Relaxed structures from a DFT study of S at the Σ11 (332)[1-10] symmetric tilt grain boundary in bcc Mo

They can include metastable forms and reference structures, such as a clean host or a free molecule. Learned potentials proposed many of the starting structures, and made any amorphous part.

A periodic cell (Mo152S), relaxed in r2SCAN with the first 24 atoms held:
153
Lattice="8.9117 5.225 0 -8.9117 5.225 0 0 0 25.9668" pbc="T T T"
Mo 0 1.098 0.653
Mo -4.456 6.323 0.653
Mo 0 6.323 0.653
Mo 4.456 6.323 0.653
Mo -6.684 4.911 0.96
Mo -2.228 4.911 0.96
Mo 2.228 4.911 0.96
Mo 6.684 4.911 0.96
Mo -4.456 3.46 1.868
Mo 0 3.46 1.868
Mo 4.456 3.46 1.868
Mo 0 8.685 1.868
Mo 0 0.848 24.099
Mo -4.456 6.073 24.099
Mo 0 6.073 24.099
Mo 4.456 6.073 24.099
Mo -2.228 2.299 25.007
Mo 2.228 2.299 25.007
Mo -2.228 7.524 25.007
Mo 2.228 7.524 25.007
Mo -4.456 3.711 25.314
Mo 0 3.711 25.314
Mo 4.456 3.711 25.314
Mo 0 8.936 25.314
Mo -2.229 2.018 2.442
Mo 2.227 2.017 2.444
Mo -2.228 7.245 2.442
Mo 2.227 7.242 2.442
Mo 0.001 0.574 3.143
Mo -4.458 5.799 3.141
Mo 0.004 5.798 3.14
Mo 4.456 5.799 3.143
Mo -6.685 4.382 3.773
Mo -2.227 4.384 3.768
Mo 2.231 4.382 3.772
Mo 6.685 4.386 3.77
Mo -4.458 2.948 4.48
Mo 0.001 2.948 4.481
Mo 4.451 2.952 4.479
Mo 0.004 8.177 4.479
Mo -2.225 1.525 5.125
Mo 2.228 1.519 5.129
Mo -2.225 6.747 5.116
Mo 2.233 6.744 5.129
Mo 0.003 0.088 5.802
Mo -4.461 5.309 5.794
Mo 0.009 5.308 5.794
Mo 4.455 5.312 5.801
Mo -2.227 3.876 6.464
Mo 2.228 3.882 6.477
Mo -2.227 9.123 6.465
Mo 2.232 9.107 6.476
Mo 0.01 2.447 7.142
Mo -4.464 7.685 7.133
Mo 0.016 7.684 7.133
Mo 4.455 7.673 7.141
Mo -2.226 6.271 7.741
Mo -6.681 6.235 7.835
Mo 2.23 6.234 7.835
Mo 6.686 6.235 7.817
Mo -4.453 4.824 8.447
Mo 0.005 4.823 8.447
Mo 4.451 4.819 8.471
Mo 0.013 10.043 8.47
Mo -2.223 3.358 9.131
Mo -2.222 8.617 9.136
Mo 2.214 3.372 9.199
Mo 2.252 8.599 9.197
Mo 0 1.952 9.797
Mo -4.488 7.2 9.804
Mo 0.041 7.199 9.804
Mo 4.463 7.178 9.796
Mo -2.223 5.854 10.29
Mo -6.639 5.688 10.578
Mo 2.193 5.689 10.576
Mo 6.688 5.716 10.553
Mo -4.439 4.251 11.012
Mo -0.009 4.25 11.012
Mo 4.459 4.269 11.042
Mo 0.007 9.494 11.041
Mo -2.223 8.208 12.021
Mo 0.093 1.387 12.294
S -2.225 4.784 12.295
Mo 4.368 6.612 12.293
Mo -4.352 6.681 12.328
Mo -0.098 6.682 12.328
Mo -2.224 2.454 12.4
Mo 2.317 2.777 12.489
Mo 2.148 8.004 12.499
Mo -4.443 4.195 13.612
Mo -0.006 4.195 13.611
Mo 4.433 4.188 13.61
Mo 0.031 9.413 13.61
Mo 6.687 5.559 14.024
Mo -6.639 5.636 14.07
Mo 2.191 5.635 14.07
Mo -2.225 5.786 14.339
Mo -0.007 1.849 14.815
Mo 4.47 7.074 14.816
Mo -4.486 7.094 14.861
Mo 0.036 7.093 14.862
Mo -2.225 3.231 15.482
Mo 2.205 3.255 15.454
Mo -2.225 8.495 15.469
Mo 2.257 8.48 15.453
Mo -4.45 4.697 16.18
Mo 0.001 4.697 16.18
Mo 4.449 4.699 16.154
Mo 0.014 9.925 16.155
Mo -6.686 6.103 16.797
Mo 2.235 6.102 16.797
Mo 6.687 6.094 16.799
Mo -2.226 6.125 16.902
Mo 0.001 2.305 17.487
Mo -4.463 7.541 17.508
Mo 0.014 7.541 17.507
Mo 4.461 7.53 17.487
Mo -2.225 3.719 18.163
Mo 2.225 3.723 18.155
Mo 2.233 8.948 18.155
Mo -2.226 8.967 18.16
Mo -4.466 5.145 18.838
Mo 0.014 5.144 18.838
Mo 4.456 5.15 18.826
Mo 0.005 10.375 18.826
Mo -2.228 1.348 19.5
Mo 2.226 1.347 19.499
Mo -2.228 6.573 19.512
Mo 2.233 6.572 19.498
Mo -4.455 2.764 20.164
Mo 0 2.763 20.165
Mo 4.456 2.768 20.169
Mo 0.001 7.992 20.169
Mo -6.685 4.19 20.847
Mo -2.226 4.189 20.846
Mo 2.231 4.19 20.847
Mo 6.685 4.192 20.846
Mo -0.001 0.381 21.488
Mo -4.459 5.605 21.492
Mo 0.001 5.605 21.492
Mo 4.455 5.606 21.488
Mo -2.227 1.809 22.195
Mo 2.229 1.811 22.194
Mo -2.227 7.035 22.198
Mo 2.229 7.035 22.194
Mo -4.457 3.211 22.828
Mo 0 3.212 22.828
Mo 4.455 3.213 22.828
Mo 0 8.438 22.828
Mo -6.685 4.655 23.525
Mo -2.229 4.653 23.527
Mo 2.227 4.655 23.524
Mo 6.683 4.656 23.523

A periodic cell (Mo151S), relaxed in r2SCAN with the first 24 atoms held:
152
Lattice="8.9117 5.225 0 -8.9117 5.225 0 0 0 25.9668" pbc="T T T"
Mo 0 1.098 0.653
Mo -4.456 6.323 0.653
Mo 0 6.323 0.653
Mo 4.456 6.323 0.653
Mo -6.684 4.911 0.96
Mo -2.228 4.911 0.96
Mo 2.228 4.911 0.96
Mo 6.684 4.911 0.96
Mo -4.456 3.46 1.868
Mo 0 3.46 1.868
Mo 4.456 3.46 1.868
Mo 0 8.685 1.868
Mo 0 0.848 24.099
Mo -4.456 6.073 24.099
Mo 0 6.073 24.099
Mo 4.456 6.073 24.099
Mo -2.228 2.299 25.007
Mo 2.228 2.299 25.007
Mo -2.228 7.524 25.007
Mo 2.228 7.524 25.007
Mo -4.456 3.711 25.314
Mo 0 3.711 25.314
Mo 4.456 3.711 25.314
Mo 0 8.936 25.314
Mo -2.226 2.024 2.458
Mo 2.229 2.023 2.459
Mo -2.227 7.249 2.457
Mo 2.229 7.249 2.458
Mo 0.004 0.581 3.153
Mo -4.451 5.804 3.154
Mo 0.002 5.806 3.155
Mo 4.46 5.804 3.153
Mo -6.68 4.393 3.79
Mo -2.224 4.394 3.791
Mo 2.231 4.393 3.792
Mo 6.689 4.393 3.792
Mo -4.451 2.959 4.499
Mo 0.006 2.961 4.498
Mo 4.459 2.959 4.495
Mo 0.002 8.186 4.498
Mo -2.22 1.532 5.148
Mo 2.236 6.757 5.149
Mo 2.241 1.538 5.153
Mo -2.226 6.763 5.157
Mo 0.012 0.105 5.829
Mo -4.45 5.33 5.829
Mo 0.004 5.33 5.831
Mo 4.462 5.319 5.831
Mo -2.218 3.903 6.498
Mo 2.239 3.895 6.505
Mo -2.223 9.121 6.504
Mo 2.236 9.125 6.498
Mo 0.017 2.473 7.172
Mo -4.442 7.697 7.206
Mo 0.008 7.699 7.169
Mo 4.469 7.694 7.167
Mo 6.695 6.261 7.849
Mo -6.662 6.267 7.869
Mo -2.229 6.27 7.864
Mo 2.238 6.26 7.857
Mo 0.011 4.842 8.501
Mo 4.469 4.828 8.508
Mo -4.44 4.853 8.489
Mo 0.007 10.062 8.494
Mo -2.211 3.403 9.196
Mo 2.26 3.402 9.235
Mo -2.23 8.63 9.234
Mo 2.247 8.623 9.199
Mo 0.007 1.994 9.835
Mo 0.006 7.216 9.83
Mo 4.477 7.211 9.822
Mo -4.418 7.216 9.961
Mo -6.712 5.755 10.515
Mo 2.249 5.779 10.548
Mo 6.702 5.781 10.544
Mo -2.192 5.792 10.565
Mo -4.401 4.34 11.07
Mo 0.035 4.343 11.097
Mo 4.491 4.409 11.114
Mo -0.004 9.563 11.094
Mo -2.182 2.936 12.032
Mo 2.214 8.151 11.999
Mo 2.281 2.876 12.149
Mo 0.002 1.499 12.33
S -4.995 6.301 12.348
Mo 0.028 6.72 12.326
Mo 4.471 6.806 12.331
Mo -2.201 8.025 12.258
Mo -4.453 4.151 13.63
Mo 0.016 4.159 13.622
Mo 4.482 4.236 13.595
Mo -0.037 9.384 13.621
Mo -2.201 5.569 13.943
Mo -6.77 5.551 14.023
Mo 2.23 5.595 13.98
Mo 6.676 5.627 14.001
Mo -4.442 7.03 14.638
Mo -0.029 1.802 14.842
Mo -0.01 7.023 14.831
Mo 4.443 7.028 14.85
Mo -2.245 3.224 15.427
Mo 2.243 3.211 15.39
Mo -2.257 8.434 15.404
Mo 2.212 8.443 15.429
Mo 4.447 4.645 16.116
Mo -4.465 4.681 16.123
Mo -0.013 4.665 16.123
Mo -0.022 9.881 16.136
Mo -6.676 6.078 16.738
Mo -2.257 6.078 16.736
Mo 2.217 6.062 16.763
Mo 6.666 6.067 16.772
Mo -4.465 7.508 17.431
Mo -0.003 2.278 17.463
Mo -0.015 7.502 17.465
Mo 4.445 7.497 17.467
Mo -2.238 3.7 18.118
Mo 2.221 3.694 18.111
Mo -2.242 8.917 18.115
Mo 2.217 8.924 18.115
Mo -4.465 5.124 18.787
Mo -0.014 5.124 18.791
Mo 4.446 5.114 18.794
Mo -0.004 10.35 18.796
Mo -2.236 1.324 19.467
Mo 2.225 1.324 19.463
Mo -2.242 6.548 19.461
Mo 2.219 6.546 19.465
Mo -4.463 2.747 20.14
Mo -0.006 2.747 20.14
Mo 4.446 2.744 20.135
Mo -0.007 7.97 20.139
Mo -6.689 4.172 20.819
Mo -2.234 4.174 20.818
Mo 2.221 4.171 20.816
Mo 6.678 4.171 20.817
Mo -0.006 0.367 21.468
Mo -4.462 5.595 21.466
Mo -0.007 5.594 21.466
Mo 4.45 5.592 21.468
Mo -2.23 1.798 22.176
Mo 2.225 1.797 22.173
Mo -2.231 7.023 22.174
Mo 2.225 7.022 22.176
Mo -4.46 3.204 22.813
Mo -0.004 3.205 22.814
Mo 4.452 3.204 22.813
Mo -0.004 8.429 22.815
Mo -6.687 4.65 23.508
Mo 2.225 4.648 23.51
Mo 6.68 4.648 23.512
Mo -2.23 4.65 23.508

A periodic cell (Mo151S), relaxed in r2SCAN with the first 24 atoms held:
152
Lattice="8.9117 5.225 0 -8.9117 5.225 0 0 0 25.9668" pbc="T T T"
Mo 0 1.098 0.653
Mo -4.456 6.323 0.653
Mo 0 6.323 0.653
Mo 4.456 6.323 0.653
Mo -6.684 4.911 0.96
Mo -2.228 4.911 0.96
Mo 2.228 4.911 0.96
Mo 6.684 4.911 0.96
Mo -4.456 3.46 1.868
Mo 0 3.46 1.868
Mo 4.456 3.46 1.868
Mo 0 8.685 1.868
Mo 0 0.848 24.099
Mo -4.456 6.073 24.099
Mo 0 6.073 24.099
Mo 4.456 6.073 24.099
Mo -2.228 2.299 25.007
Mo 2.228 2.299 25.007
Mo -2.228 7.524 25.007
Mo 2.228 7.524 25.007
Mo -4.456 3.711 25.314
Mo 0 3.711 25.314
Mo 4.456 3.711 25.314
Mo 0 8.936 25.314
Mo -2.228 2.015 2.457
Mo 2.227 2.014 2.451
Mo -2.229 7.24 2.453
Mo 2.227 7.238 2.454
Mo 0.001 0.569 3.155
Mo -4.455 5.796 3.156
Mo -0.001 5.794 3.155
Mo 4.456 5.795 3.151
Mo -6.683 4.377 3.791
Mo -2.226 4.378 3.79
Mo 2.231 4.378 3.795
Mo 6.682 4.377 3.793
Mo -4.458 2.941 4.497
Mo 0.003 2.944 4.501
Mo 4.454 2.94 4.498
Mo -0.004 8.168 4.501
Mo -2.223 1.509 5.15
Mo 2.23 1.51 5.151
Mo -2.228 6.736 5.153
Mo 2.226 6.734 5.151
Mo -0.001 0.079 5.825
Mo -4.455 5.302 5.827
Mo 0 5.303 5.827
Mo 4.456 5.304 5.823
Mo -2.229 3.874 6.501
Mo 2.236 3.872 6.506
Mo -2.236 9.097 6.506
Mo 2.228 9.1 6.503
Mo 0.012 2.442 7.172
Mo -4.455 7.67 7.177
Mo -0.008 7.669 7.172
Mo 4.457 7.655 7.152
Mo -6.69 6.225 7.857
Mo -2.224 6.225 7.859
Mo 2.226 6.229 7.86
Mo 6.686 6.229 7.861
Mo -4.454 4.824 8.495
Mo 0.001 4.802 8.495
Mo 4.457 4.81 8.506
Mo -0.002 10.027 8.496
Mo 2.232 3.347 9.215
Mo -2.218 3.369 9.2
Mo -2.23 8.57 9.213
Mo 2.219 8.595 9.2
Mo -0.003 1.941 9.818
Mo -4.458 7.207 9.827
Mo 0.003 7.166 9.818
Mo 4.455 7.236 9.789
Mo -6.698 5.701 10.59
Mo -2.213 5.702 10.592
Mo 2.248 5.675 10.617
Mo 6.665 5.677 10.616
Mo 0.016 4.243 11.038
Mo -4.455 4.265 11.014
S 4.459 4.584 10.953
Mo -0.016 9.468 11.037
Mo -0.014 1.425 12.303
Mo -4.456 6.582 12.289
Mo 0.02 6.649 12.303
Mo 4.458 6.712 12.27
Mo -2.221 2.834 12.525
Mo 2.193 2.764 12.513
Mo -2.18 7.986 12.507
Mo 2.233 8.058 12.53
Mo 4.464 4.18 13.351
Mo -4.448 4.219 13.563
Mo -0.002 4.209 13.572
Mo 0.015 9.435 13.571
Mo 2.245 5.633 14.031
Mo 6.681 5.633 14.027
Mo -6.685 5.65 14.073
Mo -2.213 5.65 14.072
Mo 0.01 1.864 14.805
Mo -4.45 7.104 14.779
Mo 0.001 7.089 14.805
Mo 4.461 7.067 14.771
Mo -2.228 3.257 15.43
Mo 2.261 3.272 15.403
Mo -2.248 8.498 15.405
Mo 2.239 8.482 15.428
Mo -4.45 4.695 16.126
Mo 0.011 4.7 16.131
Mo 4.462 4.705 16.096
Mo -0.001 9.925 16.131
Mo -6.678 6.111 16.771
Mo -2.226 6.111 16.771
Mo 2.238 6.106 16.763
Mo 6.683 6.107 16.762
Mo -4.451 7.539 17.446
Mo 0.007 2.314 17.46
Mo 0.003 7.539 17.459
Mo 4.46 7.535 17.46
Mo -2.225 3.729 18.122
Mo 2.237 3.732 18.116
Mo -2.23 8.957 18.117
Mo 2.232 8.954 18.121
Mo 4.459 5.149 18.785
Mo -4.452 5.156 18.802
Mo 0.004 5.154 18.8
Mo 0.002 10.379 18.801
Mo -2.226 1.349 19.471
Mo 2.231 1.352 19.472
Mo -2.228 6.578 19.471
Mo 2.229 6.574 19.472
Mo -4.455 2.766 20.137
Mo 0.003 2.769 20.139
Mo 4.457 2.77 20.139
Mo 0.001 7.994 20.139
Mo -6.682 4.193 20.822
Mo -2.226 4.193 20.823
Mo 2.232 4.195 20.818
Mo 6.683 4.195 20.819
Mo -0.001 0.383 21.472
Mo -4.456 5.608 21.47
Mo 0 5.609 21.472
Mo 4.456 5.61 21.474
Mo -2.227 1.812 22.177
Mo 2.229 1.812 22.176
Mo -2.226 7.037 22.176
Mo 2.229 7.037 22.177
Mo -4.456 3.214 22.817
Mo 0 3.213 22.815
Mo 4.456 3.214 22.815
Mo 0 8.439 22.815
Mo -6.685 4.657 23.51
Mo -2.228 4.656 23.51
Mo 2.228 4.657 23.512
Mo 6.683 4.656 23.513

A periodic cell (Mo152S), relaxed in r2SCAN with the first 24 atoms held:
153
Lattice="8.9117 5.225 0 -8.9117 5.225 0 0 0 25.9668" pbc="T T T"
Mo 0 1.098 0.653
Mo -4.456 6.323 0.653
Mo 0 6.323 0.653
Mo 4.456 6.323 0.653
Mo -6.684 4.911 0.96
Mo -2.228 4.911 0.96
Mo 2.228 4.911 0.96
Mo 6.684 4.911 0.96
Mo -4.456 3.46 1.868
Mo 0 3.46 1.868
Mo 4.456 3.46 1.868
Mo 0 8.685 1.868
Mo 0 0.848 24.099
Mo -4.456 6.073 24.099
Mo 0 6.073 24.099
Mo 4.456 6.073 24.099
Mo -2.228 2.299 25.007
Mo 2.228 2.299 25.007
Mo -2.228 7.524 25.007
Mo 2.228 7.524 25.007
Mo -4.456 3.711 25.314
Mo 0 3.711 25.314
Mo 4.456 3.711 25.314
Mo 0 8.936 25.314
Mo -2.229 2.018 2.436
Mo 2.227 2.018 2.442
Mo -2.228 7.242 2.437
Mo 2.227 7.245 2.436
Mo -0.002 0.575 3.135
Mo -4.454 5.8 3.135
Mo 0 5.8 3.138
Mo 4.458 5.801 3.138
Mo -6.683 4.384 3.765
Mo -2.229 4.384 3.767
Mo 2.229 4.389 3.764
Mo 6.685 4.384 3.766
Mo -4.455 2.951 4.471
Mo -0.002 2.954 4.473
Mo 4.455 2.953 4.474
Mo -0.004 8.176 4.472
Mo -2.227 1.522 5.12
Mo 2.23 1.527 5.11
Mo -2.225 6.747 5.118
Mo 2.23 6.746 5.114
Mo -0.002 0.091 5.79
Mo -4.453 5.314 5.791
Mo 0.001 5.316 5.79
Mo 4.457 5.316 5.79
Mo -2.226 3.887 6.459
Mo 2.229 3.884 6.468
Mo -2.227 9.111 6.459
Mo 2.228 9.114 6.455
Mo -0.003 2.459 7.12
Mo -4.445 7.681 7.119
Mo -0.001 7.684 7.13
Mo 4.462 7.683 7.13
Mo -6.684 6.247 7.79
Mo -2.219 6.24 7.812
Mo 6.679 6.24 7.813
Mo 2.229 6.259 7.791
Mo -4.433 4.814 8.445
Mo -0.01 4.837 8.443
Mo 4.471 4.837 8.442
Mo -0.017 10.04 8.446
Mo 2.233 3.397 9.143
Mo 2.232 8.616 9.127
Mo -2.245 3.386 9.166
Mo -2.202 8.61 9.167
Mo -0.04 1.974 9.732
Mo -4.411 7.198 9.729
Mo -0.03 7.194 9.807
Mo 4.493 7.192 9.805
Mo -6.681 5.732 10.352
Mo 2.232 5.804 10.378
Mo -2.223 5.715 10.582
Mo 6.685 5.718 10.58
Mo -0.082 4.283 10.993
Mo 4.549 4.279 10.992
Mo -4.461 4.285 11.051
Mo 0.012 9.51 11.052
Mo 2.234 8.177 11.97
Mo -0.003 1.493 12.299
S 2.232 1.724 12.338
Mo 2.235 4.005 12.301
Mo 0.134 6.649 12.327
Mo 4.327 6.648 12.326
Mo -4.446 6.718 12.295
Mo -2.285 2.81 12.547
Mo -2.156 8.032 12.551
Mo -4.429 4.199 13.606
Mo -0.083 4.207 13.635
Mo 4.552 4.21 13.634
Mo -0.016 9.424 13.608
Mo -2.219 5.657 14.062
Mo 6.685 5.655 14.062
Mo -6.679 5.577 14.204
Mo 2.232 5.705 14.254
Mo -0.036 1.864 14.886
Mo -4.413 7.09 14.883
Mo -0.013 7.08 14.865
Mo 4.48 7.082 14.863
Mo -2.238 3.253 15.495
Mo 2.232 3.261 15.486
Mo -2.209 8.477 15.495
Mo 2.232 8.476 15.495
Mo -4.433 4.688 16.178
Mo -0.009 4.701 16.189
Mo 4.474 4.702 16.188
Mo -0.012 9.913 16.179
Mo -6.681 6.099 16.821
Mo -2.223 6.101 16.819
Mo 6.684 6.099 16.817
Mo 2.232 6.11 16.853
Mo 0.003 2.304 17.514
Mo -4.451 7.528 17.513
Mo 0 7.532 17.515
Mo 4.462 7.532 17.514
Mo -2.225 3.72 18.175
Mo 2.232 3.721 18.155
Mo -2.228 8.945 18.175
Mo 2.231 8.952 18.169
Mo -4.452 5.148 18.838
Mo -0.004 5.145 18.844
Mo 4.464 5.145 18.843
Mo 0 10.372 18.84
Mo -2.226 1.346 19.511
Mo 2.228 1.342 19.515
Mo -2.226 6.569 19.511
Mo 2.228 6.566 19.513
Mo -4.459 2.763 20.177
Mo 0.004 2.764 20.174
Mo 4.453 2.763 20.174
Mo 0.004 7.989 20.176
Mo -6.682 4.188 20.852
Mo -2.229 4.189 20.855
Mo 2.229 4.188 20.853
Mo 6.685 4.188 20.856
Mo -0.003 0.379 21.498
Mo -4.455 5.604 21.498
Mo -0.002 5.605 21.498
Mo 4.457 5.605 21.496
Mo -2.227 1.809 22.201
Mo 2.228 1.808 22.199
Mo -2.227 7.035 22.201
Mo 2.228 7.033 22.203
Mo -4.457 3.212 22.832
Mo -0.001 3.21 22.832
Mo 4.455 3.211 22.832
Mo 0 8.437 22.832
Mo -6.684 4.655 23.528
Mo -2.229 4.654 23.529
Mo 2.228 4.653 23.526
Mo 6.683 4.654 23.529

A periodic cell (Mo152S), relaxed in r2SCAN with the first 24 atoms held:
153
Lattice="8.9117 5.225 0 -8.9117 5.225 0 0 0 25.9668" pbc="T T T"
Mo 0 1.098 0.653
Mo -4.456 6.323 0.653
Mo 0 6.323 0.653
Mo 4.456 6.323 0.653
Mo -6.684 4.911 0.96
Mo -2.228 4.911 0.96
Mo 2.228 4.911 0.96
Mo 6.684 4.911 0.96
Mo -4.456 3.46 1.868
Mo 0 3.46 1.868
Mo 4.456 3.46 1.868
Mo 0 8.685 1.868
Mo 0 0.848 24.099
Mo -4.456 6.073 24.099
Mo 0 6.073 24.099
Mo 4.456 6.073 24.099
Mo -2.228 2.299 25.007
Mo 2.228 2.299 25.007
Mo -2.228 7.524 25.007
Mo 2.228 7.524 25.007
Mo -4.456 3.711 25.314
Mo 0 3.711 25.314
Mo 4.456 3.711 25.314
Mo 0 8.936 25.314
Mo -2.23 1.997 2.433
Mo 2.227 1.998 2.433
Mo -2.229 7.223 2.431
Mo 2.227 7.228 2.438
Mo 0 0.553 3.147
Mo -4.457 5.777 3.147
Mo -0.002 5.781 3.144
Mo 4.456 5.781 3.145
Mo -6.684 4.356 3.778
Mo -2.229 4.353 3.776
Mo 2.228 4.352 3.764
Mo 6.686 4.352 3.776
Mo -4.455 2.915 4.477
Mo -0.011 2.909 4.47
Mo 4.463 2.909 4.47
Mo -0.007 8.139 4.476
Mo -2.229 1.472 5.132
Mo 2.228 1.467 5.131
Mo -2.228 6.696 5.132
Mo 2.227 6.716 5.127
Mo -0.003 0.032 5.809
Mo -4.455 5.256 5.808
Mo -0.006 5.268 5.792
Mo 4.459 5.267 5.792
Mo 2.224 3.849 6.408
Mo -2.234 3.82 6.487
Mo -2.226 9.044 6.487
Mo 2.224 9.042 6.477
Mo -0.004 2.387 7.114
Mo -4.452 7.611 7.114
Mo -0.007 7.612 7.144
Mo 4.462 7.613 7.144
Mo -6.686 6.152 7.806
Mo -2.233 6.152 7.835
Mo 2.226 6.182 7.806
Mo 6.685 6.152 7.835
Mo -4.475 4.73 8.484
Mo -0.01 4.754 8.456
Mo 4.464 4.753 8.456
Mo 0.013 9.956 8.485
Mo 2.227 3.377 8.985
Mo -2.196 3.272 9.185
Mo -2.261 8.495 9.186
Mo 2.227 8.482 9.227
Mo -0.028 1.815 9.712
Mo -4.436 7.037 9.71
Mo -0.017 7.041 9.76
Mo 4.469 7.04 9.759
Mo 2.226 5.696 10.641
Mo -2.166 5.571 10.661
Mo 6.619 5.571 10.663
S 2.222 2.206 10.95
Mo -4.339 4.091 11
Mo 0.066 4.177 10.992
Mo 4.385 4.174 10.99
Mo -0.121 9.317 11.003
Mo -6.684 5.106 11.168
Mo 0.061 1.532 12.301
Mo -0.015 6.718 12.315
Mo 4.467 6.719 12.313
Mo -4.515 6.758 12.3
Mo -2.188 2.875 12.621
Mo -2.265 8.103 12.626
Mo 2.228 8.087 12.651
Mo 2.227 3.117 13.035
Mo -4.48 4.352 13.529
Mo 0.027 9.577 13.531
Mo -0.047 4.367 13.562
Mo 4.506 4.366 13.561
Mo -2.27 5.755 14.095
Mo 2.228 5.791 14.144
Mo 6.727 5.758 14.094
Mo -6.682 5.747 14.174
Mo -0.006 1.968 14.848
Mo -4.448 7.194 14.847
Mo -0.012 7.197 14.822
Mo 4.47 7.197 14.82
Mo -2.235 3.359 15.461
Mo -2.218 8.583 15.461
Mo 2.229 8.579 15.478
Mo 2.23 3.387 15.582
Mo -4.455 4.786 16.159
Mo -0.015 4.796 16.175
Mo 4.474 4.798 16.173
Mo 0.002 10.012 16.16
Mo -6.683 6.189 16.834
Mo -2.232 6.196 16.814
Mo 2.228 6.21 16.828
Mo 6.687 6.195 16.813
Mo -0.012 2.385 17.511
Mo -4.443 7.609 17.51
Mo -0.001 7.615 17.496
Mo 4.458 7.615 17.495
Mo -2.232 3.798 18.158
Mo 2.227 3.8 18.176
Mo -2.225 9.024 18.157
Mo 2.228 9.026 18.165
Mo -4.454 5.214 18.83
Mo -0.005 5.218 18.835
Mo 4.459 5.218 18.835
Mo -0.005 10.44 18.83
Mo -2.232 1.406 19.507
Mo 2.227 1.407 19.512
Mo -2.228 6.63 19.507
Mo 2.226 6.635 19.51
Mo -4.458 2.815 20.167
Mo -0.005 2.815 20.172
Mo 4.458 2.815 20.172
Mo -0.003 8.04 20.167
Mo -6.686 4.235 20.848
Mo -2.23 4.235 20.846
Mo 6.682 4.235 20.846
Mo 2.227 4.237 20.851
Mo -0.004 0.416 21.494
Mo -4.458 5.642 21.494
Mo -0.004 5.643 21.494
Mo 4.454 5.643 21.493
Mo -2.229 1.84 22.197
Mo 2.226 1.84 22.199
Mo -2.229 7.065 22.197
Mo 2.226 7.066 22.197
Mo -4.457 3.234 22.83
Mo -0.002 3.234 22.83
Mo 4.454 3.234 22.831
Mo -0.003 8.459 22.831
Mo -6.685 4.669 23.525
Mo -2.23 4.67 23.524
Mo 2.227 4.671 23.525
Mo 6.683 4.671 23.524
